Relaxed structures: Fd-3m Ge(100) on I4/mmm Sr3Ti2O7(001)

1 cell of Ge(100) on 1 of Sr3Ti2O7(001), with [01-1] along [010]; the film is strained by −2.6% and −2.6% in the plane and +2.5% along its normal. The learned potential PET-MAD placed the film on the substrate, for up to three pairs of terminations. DFT then relaxed up to 6 Å on each side of the interface, with the rest of the substrate held and the rest of the film rigid, and the same atoms of each slab alone.

The strained slab of Fd-3m Ge(100) alone (Ge16H2), relaxed in r2SCAN+rVV10:
18
Lattice="3.896 0 0 0 3.896 0 0 0 35.84" pbc="T T F"
Ge 1.942 3.08 6.787
Ge 3.89 2.214 8.023
Ge 3.892 0.287 9.526
Ge 1.944 0.305 10.991
Ge 1.943 2.254 12.445
Ge 3.891 2.254 13.895
Ge 3.891 0.306 15.345
Ge 1.943 0.306 16.795
Ge 1.943 2.254 18.245
Ge 3.891 2.254 19.695
Ge 3.891 0.306 21.145
Ge 1.943 0.306 22.594
Ge 1.948 2.254 24.043
Ge 0 2.254 25.493
Ge 0.002 0.306 26.934
Ge 1.951 0.322 28.345
H 1.944 1.512 29.282
H 1.947 3.049 29.309
